Relaxed surfaces of CaAl2Li2N2O2 (P42/m)

Miller indices refer to the conventional cell with roughly a = 7.8 Å, c = 3.1 Å. A slab's termination, or an adsorbate's site, needn't be the most stable one. Unless it was free, the lattice is the bulk crystal's, which may come from another functional.

A (100) slab (16 Al, 8 Ca, 16 Li, 16 N and 16 O atoms), relaxed in r2SCAN:
72
Lattice="6.2143 0 0 0 7.8285 0 0 0 30.6771" pbc="T T F"
Ca 1.554 7.338 7.727
O 0.087 5.85 8.335
O 3.02 5.85 8.335
Li 0.011 2.646 8.722
Li 3.097 2.646 8.722
Li 4.661 4.974 8.67
Li 1.554 4.866 8.959
N 0.04 0.683 9.519
N 3.067 0.683 9.519
O 4.661 3.136 9.541
O 1.554 3.134 9.621
Al 3.144 6.672 9.926
Al 6.178 6.672 9.926
Al 4.661 1.411 10.185
Al 1.554 1.432 10.285
N 4.661 6.031 10.779
N 1.554 6.059 10.768
Ca 3.116 3.936 11.445
Ca 6.206 3.936 11.445
N 4.661 1.799 12.035
N 1.554 1.816 12.099
Al 1.554 6.383 12.584
Al 4.661 6.38 12.598
Al 3.116 1.156 12.889
Al 6.205 1.156 12.889
O 1.554 4.698 13.265
O 4.661 4.694 13.271
N 3.108 7.166 13.295
N 6.213 7.166 13.295
Li 1.554 2.915 13.95
Li 4.661 2.926 13.968
Li 0.005 5.29 14.344
Li 3.102 5.29 14.344
O 3.119 1.886 14.544
O 6.203 1.886 14.544
Ca 4.661 0.004 15.347
Ca 1.554 7.825 15.33
O 0.012 5.943 16.133
O 3.095 5.943 16.133
Li 3.112 2.539 16.334
Li 6.209 2.539 16.334
Li 1.554 4.903 16.709
Li 4.661 4.914 16.727
N 0.001 0.662 17.382
N 3.106 0.662 17.382
O 1.554 3.134 17.406
O 4.661 3.131 17.412
Al 0.009 6.673 17.788
Al 3.098 6.673 17.788
Al 1.554 1.448 18.079
Al 4.661 1.445 18.093
N 1.554 6.029 18.642
N 4.661 6.013 18.578
Ca 0.009 3.893 19.232
Ca 3.098 3.893 19.232
N 1.554 1.797 19.898
N 4.661 1.769 19.909
Al 4.661 6.397 20.392
Al 1.554 6.418 20.492
Al 0.037 1.157 20.751
Al 3.07 1.157 20.751
O 1.554 4.693 21.136
O 4.661 4.695 21.056
N 3.147 7.145 21.158
N 6.175 7.145 21.158
Li 4.661 2.963 21.718
Li 1.554 2.855 22.007
Li 3.118 5.182 21.955
Li 6.204 5.182 21.955
O 3.195 1.979 22.342
O 6.127 1.979 22.342
Ca 4.661 0.49 22.95

A (100) slab (8 Al, 4 Ca, 8 Li, 8 N and 8 O atoms), relaxed in r2SCAN with the first 16 atoms held:
36
Lattice="3.1072 0 0 0 7.8285 0 0 0 29.8986" pbc="T T F"
Al 1.554 6.36 11.802
Al 0 1.156 12.115
O 1.554 4.693 12.503
N 0 7.161 12.48
Li 1.554 2.915 13.184
Li 0 5.29 13.561
O 0 1.857 13.782
Ca 1.554 0 14.56
O 0 5.971 15.339
Li 0 2.538 15.559
Li 1.554 4.913 15.936
N 0 0.668 16.64
O 1.554 3.136 16.617
Al 0 6.673 17.005
Al 1.554 1.469 17.318
N 1.554 5.994 17.806
O 0 5.493 7.68
Li 1.554 4.675 7.765
Li 0 2.44 7.886
O 1.554 3.013 8.798
N 0 0.598 8.943
Al 0 6.593 9.011
Al 1.554 1.348 9.535
N 1.554 6.054 9.987
Ca 0 3.934 10.477
N 1.554 1.826 11.35
Ca 0 3.916 18.384
N 1.554 1.826 19.145
Al 1.554 6.34 19.637
Al 0 1.147 19.888
O 1.554 4.678 20.335
N 0 7.148 20.359
Li 1.554 2.934 21.057
Li 0 5.183 21.335
O 0 1.806 21.595
Ca 1.554 0.291 22.258

A (120) slab (24 Al, 12 Ca, 24 Li, 24 N and 24 O atoms), relaxed in r2SCAN:
108
Lattice="6.2143 0 0 0 17.5051 0 0 0 25.6838" pbc="T T F"
Al 0 13.416 7.805
Al 3.107 13.549 7.807
N 1.606 12.519 7.883
N 4.608 12.519 7.883
Li 0 17.413 7.865
Li 3.107 17.411 7.893
Ca 3.107 10.442 7.967
N 0 15.215 8.031
N 3.107 15.321 8.009
O 1.538 0.083 8.906
O 4.677 0.083 8.906
Al 1.544 15.754 8.881
Al 4.67 15.754 8.881
Li 1.55 2.293 9.081
Li 4.664 2.293 9.081
O 0 3.521 9.196
O 3.107 3.505 9.193
Ca 1.556 5.395 9.493
Ca 4.658 5.395 9.493
O 3.107 7.154 9.456
Li 1.505 8.221 9.469
Li 4.709 8.221 9.469
O 0 7.092 9.561
O 1.638 10.205 9.685
O 4.576 10.205 9.685
Al 1.533 12.002 9.706
Al 4.681 12.002 9.706
N 0 12.55 10.57
N 3.107 12.547 10.588
N 1.558 15.33 10.703
N 4.657 15.33 10.703
Li 0 10.225 10.796
Li 3.107 10.298 10.922
Ca 0 0.047 10.971
Ca 3.107 0.028 10.985
Al 0 3.175 10.967
Al 3.107 3.17 10.965
Al 0 14.363 11.08
Al 3.107 14.356 11.104
N 1.551 2.149 11.278
N 4.663 2.149 11.278
Li 0 7.021 11.484
Li 3.107 7.051 11.452
N 3.107 4.907 11.646
N 0 4.89 11.677
Al 1.557 5.316 12.6
Al 4.657 5.316 12.6
O 1.556 7.129 12.694
O 4.658 7.129 12.694
O 0 10.298 12.762
O 3.107 10.311 12.8
Ca 1.554 12.254 12.842
Ca 4.661 12.254 12.842
Li 1.552 15.488 12.806
Li 4.662 15.488 12.806
Li 1.555 9.019 12.878
Li 4.659 9.019 12.878
O 0 14.196 12.884
O 3.107 14.21 12.922
O 1.551 17.378 12.99
O 4.664 17.378 12.99
Al 1.55 1.686 13.084
Al 4.664 1.686 13.084
N 0 2.095 14.038
N 3.107 2.112 14.007
Li 0 17.457 14.232
Li 3.107 17.486 14.2
N 1.556 4.853 14.406
N 4.658 4.853 14.406
Al 3.107 10.144 14.604
Al 0 10.152 14.58
Al 0 3.832 14.719
Al 3.107 3.827 14.717
Ca 0 6.975 14.699
Ca 3.107 6.955 14.713
Li 0 14.21 14.761
Li 3.107 14.283 14.888
N 1.549 9.177 14.981
N 4.665 9.177 14.981
N 0 11.96 15.096
N 3.107 11.958 15.114
Al 1.574 12.505 15.978
Al 4.641 12.505 15.978
O 1.469 14.302 15.998
O 4.745 14.302 15.998
O 3.107 17.415 16.123
Ca 1.551 1.608 16.191
Ca 4.664 1.608 16.191
Li 1.602 16.286 16.215
Li 4.612 16.286 16.215
O 0 17.353 16.228
O 0 3.497 16.491
O 3.107 3.481 16.487
Li 1.557 4.709 16.602
Li 4.658 4.709 16.602
O 1.569 6.919 16.778
O 4.645 6.919 16.778
Al 1.563 8.753 16.803
Al 4.652 8.753 16.803
N 0 9.186 17.675
N 3.107 9.292 17.653
Ca 0 14.065 17.717
Li 0 7.097 17.791
Li 3.107 7.094 17.819
N 1.501 11.988 17.801
N 4.713 11.988 17.801
Al 0 10.958 17.877
Al 3.107 11.091 17.879

A (130) slab (20 Al, 10 Ca, 20 Li, 20 N and 20 O atoms), relaxed in r2SCAN:
90
Lattice="3.1072 0 0 0 24.756 0 0 0 26.3725" pbc="T T F"
Li 0 18.031 7.562
Li 1.554 1.666 7.67
Al 1.554 5.307 7.777
O 0 0.52 8.05
O 1.554 3.617 8.025
Al 0 14.103 8.042
N 0 15.897 8.049
N 0 6.185 8.079
N 1.554 9.041 8.245
N 1.554 13.119 8.21
Ca 1.554 23.623 8.285
Ca 0 10.821 8.392
Li 1.554 20.469 8.395
O 0 21.638 8.353
Al 0 8.021 8.516
O 1.554 18.335 8.553
Al 1.554 16.532 8.812
Li 0 3.589 9.025
Li 0 0.785 9.953
Al 1.554 12.94 10.111
Al 0 21.64 10.145
Li 1.554 9.144 10.279
O 0 7.928 10.438
O 1.554 11.177 10.39
N 0 23.45 10.528
Ca 0 18.602 10.649
N 1.554 16.405 10.683
N 1.554 20.676 10.678
Ca 1.554 6.148 10.769
O 0 4.223 10.854
N 0 13.628 10.861
Li 1.554 2.977 11.107
O 1.554 1.074 11.178
Al 0 15.48 11.172
Al 1.554 24.032 11.362
Li 0 11.409 11.521
Li 0 8.201 12.428
Al 1.554 20.518 12.538
Al 0 4.309 12.672
Li 1.554 16.822 12.751
O 1.554 18.714 12.765
N 0 6.152 12.945
O 0 15.522 12.988
Ca 0 1.238 13.186
N 1.554 3.399 13.163
Ca 1.554 13.616 13.186
N 1.554 23.833 13.21
O 0 11.709 13.385
N 0 21.08 13.428
O 1.554 8.518 13.607
Li 1.554 10.41 13.621
Al 0 22.923 13.7
Al 1.554 6.714 13.835
Li 0 19.031 13.944
Li 0 15.823 14.852
Al 1.554 3.2 15.011
O 1.554 1.401 15.195
Al 0 11.752 15.2
Li 1.554 24.255 15.265
N 0 13.604 15.511
O 0 23.008 15.518
Ca 1.554 21.083 15.604
N 1.554 6.555 15.695
Ca 0 8.63 15.723
N 1.554 10.827 15.69
N 0 3.782 15.844
O 0 19.303 15.935
O 1.554 16.055 15.982
Li 1.554 18.088 16.094
Al 0 5.592 16.227
Al 1.554 14.292 16.261
Li 0 1.69 16.419
Li 0 23.643 17.347
Al 1.554 10.7 17.561
O 1.554 8.897 17.82
Al 0 19.211 17.857
O 0 5.593 18.02
Li 1.554 6.762 17.978
Ca 0 16.41 17.98
Ca 1.554 3.608 18.087
N 1.554 18.191 18.127
N 1.554 14.113 18.163
O 0 1.956 18.323
N 0 11.335 18.324
Al 0 13.129 18.33
N 0 21.047 18.293
O 1.554 23.615 18.347
Al 1.554 21.925 18.595
Li 1.554 0.81 18.702
Li 0 9.201 18.811
